Relaxed crystal structures

Cu2VO3 (Amm2), relaxed in r2SCAN+U:
{"group": "Amm2", "cell": {"a": 2.761, "b": 8.649, "c": 5.431}, "sites": [["Cu", "4d", 0, 0.1378, 0], ["V", "2b", 0.5, 0, 0.4599], ["O", "2a", 0, 0, 0.7279], ["O", "4d", 0, 0.155, 0.3483]]}

Cu2VO3 (C2/m), relaxed in r2SCAN+U:
{"group": "C2/m", "cell": {"a": 5.065, "b": 9.232, "c": 6.002, "beta": 107.68}, "sites": [["Cu", "2a", 0, 0, 0], ["V", "4g", 0, 0.3352, 0], ["Cu", "2d", 0.5, 0, 0.5], ["Cu", "4h", 0.5, 0.3178, 0.5], ["O", "4i", 0.4068, 0, 0.1786], ["O", "8j", 0.3833, 0.3194, 0.1823]]}

Cu2VO3 (C2/m), relaxed in r2SCAN+U:
{"group": "C2/m", "cell": {"a": 16.189, "b": 2.943, "c": 6.69, "beta": 122.24}, "sites": [["Cu", "2a", 0, 0, 0], ["V", "4i", 0.3342, 0, -0.0004], ["Cu", "2c", 0, 0, 0.5], ["Cu", "4i", 0.6679, 0, 0.4916], ["O", "4i", 0.9117, 0, 0.1894], ["O", "4i", 0.2618, 0, 0.1817], ["O", "4i", 0.5986, 0, 0.1671]]}

Cu2VO3 (P-3), relaxed in r2SCAN+U:
{"group": "P-3", "cell": {"a": 4.973, "c": 28.586}, "sites": [["V", "2d", "1/3", "2/3", 0.0107], ["O", "6g", 0.9928, 0.3638, 0.0373], ["Cu", "2c", 0, 0, 0.0683], ["Cu", "2d", "2/3", "1/3", 0.0942], ["V", "2c", 0, 0, 0.1733], ["V", "2d", "1/3", "2/3", 0.1518], ["O", "6g", 0.6587, 0.697, 0.1999], ["O", "6g", 0.674, 0.9699, 0.1253], ["Cu", "2d", "2/3", "1/3", 0.2293], ["Cu", "2d", "1/3", "2/3", 0.2565], ["V", "2d", "2/3", "1/3", 0.3306], ["V", "2c", 0, 0, 0.3173], ["O", "6g", 0.3229, 0.0299, 0.3636], ["O", "6g", 0.3336, 0.3038, 0.2885], ["Cu", "2d", "1/3", "2/3", 0.3985], ["Cu", "6g", 0.8176, 0.6659, 0.4297], ["Cu", "1b", 0, 0, 0.5], ["Cu", "3f", 0.5, 0, 0.5]]}

Cu2VO3 (P1), relaxed in r2SCAN+U:
{"group": "P1", "cell": {"a": 5.339, "b": 5.214, "c": 6.015, "alpha": 97.35, "beta": 99.79, "gamma": 122.61}, "sites": [["Cu", "1a", 0, 0, 0], ["V", "1a", 0.6577, 0.3237, 0.002], ["V", "1a", 0.3465, 0.6732, 0.0007], ["Cu", "1a", 0.5078, 0.5007, 0.5012], ["Cu", "1a", 0.1852, 0.8314, 0.4847], ["Cu", "1a", 0.8154, 0.1744, 0.5137], ["O", "1a", 0.4151, 0.4012, 0.1803], ["O", "1a", 0.5936, 0.5949, 0.8223], ["O", "1a", 0.7028, 0.0746, 0.1975], ["O", "1a", 0.3189, 0.9519, 0.802], ["O", "1a", 0.0587, 0.7144, 0.164], ["O", "1a", 0.9378, 0.2794, 0.8319]]}

Cu2VO3 (C2/m), relaxed in r2SCAN+U:
{"group": "C2/m", "cell": {"a": 5.258, "b": 8.876, "c": 11.842, "beta": 105.2}, "sites": [["V", "2a", 0, 0, 0], ["Cu", "4g", 0, 0.3331, 0], ["V", "2c", 0, 0, 0.5], ["V", "4h", 0, 0.336, 0.5], ["Cu", "4i", 0.4868, 0, 0.246], ["Cu", "8j", 0.5093, 0.3335, 0.2491], ["O", "4i", 0.3777, 0, 0.0876], ["O", "8j", 0.4094, 0.3393, 0.0914], ["O", "4i", 0.6042, 0, 0.4066], ["O", "8j", 0.6094, 0.3331, 0.4101]]}

Cu2VO3 (P-1), relaxed in r2SCAN+U:
{"group": "P-1", "cell": {"a": 8.227, "b": 5.905, "c": 6.688, "alpha": 89.66, "beta": 121.4, "gamma": 78.8}, "sites": [["Cu", "1a", 0, 0, 0], ["Cu", "1c", 0, 0.5, 0], ["Cu", "1b", 0, 0, 0.5], ["Cu", "1g", 0, 0.5, 0.5], ["V", "2i", 0.6712, 0.8305, 0.0079], ["V", "2i", 0.6638, 0.3312, -0.0069], ["Cu", "2i", 0.3327, 0.6686, 0.4925], ["Cu", "2i", 0.3369, 0.1549, 0.4897], ["O", "2i", 0.8264, 0.0386, 0.1883], ["O", "2i", 0.8216, 0.5526, 0.1899], ["O", "2i", 0.5254, 0.8823, 0.184], ["O", "2i", 0.5229, 0.3641, 0.18], ["O", "2i", 0.1927, 0.6975, 0.1679], ["O", "2i", 0.1979, 0.1968, 0.1656]]}

Cu2VO3 (P-1), relaxed in r2SCAN+U:
{"group": "P-1", "cell": {"a": 2.997, "b": 5.628, "c": 8.156, "alpha": 105.13, "beta": 90.5, "gamma": 96.95}, "sites": [["Cu", "2i", 0.0972, 0.4493, 0.2435], ["Cu", "2i", 0.2979, 0.2321, 0.5106], ["V", "2i", 0.2754, 0.0657, 0.8559], ["O", "2i", 0.1958, 0.8067, 0.9913], ["O", "2i", 0.2714, 0.1365, 0.2781], ["O", "2i", 0.3141, 0.3087, 0.7453]]}

Cu2VO3 (C2/m), relaxed in r2SCAN+U:
{"group": "C2/m", "cell": {"a": 12.132, "b": 2.954, "c": 8.192, "beta": 105}, "sites": [["Cu", "4i", 0.038, 0, 0.2424], ["Cu", "4i", 0.1515, 0, 0.9915], ["V", "4i", 0.2156, 0, 0.643], ["O", "4i", 0.1119, 0, 0.7585], ["O", "4i", 0.188, 0, 0.2241], ["O", "4i", 0.3384, 0, 0.5104]]}

Cu2VO3 (P21), relaxed in r2SCAN+U:
{"group": "P2_1", "cell": {"a": 5.344, "b": 11.41, "c": 5.178, "beta": 121.87}, "sites": [["Cu", "2a", 0.3346, 0, 0.6633], ["V", "2a", 0.9979, 0.0003, 0.9902], ["V", "2a", 0.6697, 0.0003, 0.3263], ["O", "2a", 0.6809, 0.0888, 0.0025], ["O", "2a", 0.9606, 0.096, 0.6657], ["O", "2a", 0.3278, 0.0862, 0.3149], ["O", "2a", 0.9979, 0.9136, 0.3203], ["O", "2a", 0.7182, 0.9048, 0.6717], ["O", "2a", 0.3319, 0.9108, 0.008], ["Cu", "2a", 0.9656, 0.2546, 0.6632], ["Cu", "2a", 0.3089, 0.2459, 0.33], ["Cu", "2a", 0.6706, 0.2499, 0.993]]}

Cu2VO3 (P-62c), relaxed in r2SCAN+U:
{"group": "P-62c", "cell": {"a": 5.182, "c": 23.12}, "sites": [["Cu", "4f", "1/3", "2/3", 0.1922], ["Cu", "6g", 0.318, 0, 0], ["Cu", "6h", 0.3335, 0.2524, 0.25], ["V", "4e", 0, 0, 0.1216], ["V", "4f", "1/3", "2/3", 0.6209], ["O", "12i", 0.0439, 0.7107, 0.6703], ["O", "12i", 0.0531, 0.3339, 0.5779]]}
